Relaxed crystal structures

PdCuAu (I4mm), relaxed in r2SCAN:
{"group": "I4mm", "cell": {"a": 2.904, "c": 10.393}, "sites": [["Au", "2a", 0, 0, 0], ["Pd", "2a", 0, 0, 0.312], ["Cu", "2a", 0, 0, 0.6611]]}

TiPtCu (I4mm), relaxed in r2SCAN:
{"group": "I4mm", "cell": {"a": 3.267, "c": 8.078}, "sites": [["Ti", "2a", 0, 0, 0], ["Pt", "2a", 0, 0, 0.3402], ["Cu", "2a", 0, 0, 0.6694]]}

PtCuB (Fddd), relaxed in r2SCAN:
{"group": "Fddd", "origin": 2, "cell": {"a": 5.297, "b": 8.833, "c": 12.959}, "sites": [["Pt", "16g", 0.125, 0.125, 0.2776], ["Cu", "16g", 0.125, 0.125, 0.4737], ["B", "16f", 0.125, 0.011, 0.125]]}

PtCuZn (I4mm), relaxed in r2SCAN:
{"group": "I4mm", "cell": {"a": 2.922, "c": 9.321}, "sites": [["Pt", "2a", 0, 0, 0], ["Zn", "2a", 0, 0, 0.3282], ["Cu", "2a", 0, 0, 0.6758]]}

NiCuSi (P63/mmc), relaxed in r2SCAN:
{"group": "P6_3/mmc", "cell": {"a": 3.964, "c": 4.934}, "sites": [["Ni", "2c", "1/3", "2/3", 0.25], ["Cu", "2a", 0, 0, 0], ["Si", "2d", "1/3", "2/3", 0.75]]}

RhCuGe (Pnma), relaxed in r2SCAN:
{"group": "Pnma", "cell": {"a": 5.147, "b": 4.014, "c": 7.74}, "sites": [["Cu", "4c", 0.039, 0.25, 0.7233], ["Rh", "4c", 0.197, 0.25, 0.0615], ["Ge", "4c", 0.7093, 0.25, 0.1117]]}

PtCuGa (Pnma), relaxed in r2SCAN:
{"group": "Pnma", "cell": {"a": 5.278, "b": 3.944, "c": 7.934}, "sites": [["Cu", "4c", 0.0797, 0.25, 0.7415], ["Pt", "4c", 0.1744, 0.25, 0.079], ["Ga", "4c", 0.6696, 0.25, 0.0957]]}

PtCuAl (Pnma), relaxed in r2SCAN:
{"group": "Pnma", "cell": {"a": 5.23, "b": 3.952, "c": 7.848}, "sites": [["Cu", "4c", 0.083, 0.25, 0.7414], ["Pt", "4c", 0.1708, 0.25, 0.0795], ["Al", "4c", 0.6651, 0.25, 0.0921]]}

PdPtCu (R3m), relaxed in r2SCAN:
{"group": "R3m", "cell": {"a": 2.715, "c": 19.837}, "sites": [["Pt", "3a", 0, 0, 0], ["Pd", "3a", 0, 0, 0.213], ["Cu", "3a", 0, 0, 0.7736]]}

PtCuGa (Imm2), relaxed in r2SCAN:
{"group": "Imm2", "cell": {"a": 2.789, "b": 3.646, "c": 8.086}, "sites": [["Pt", "2a", 0, 0, 0], ["Ga", "2a", 0, 0, 0.3332], ["Cu", "2a", 0, 0, 0.6723]]}
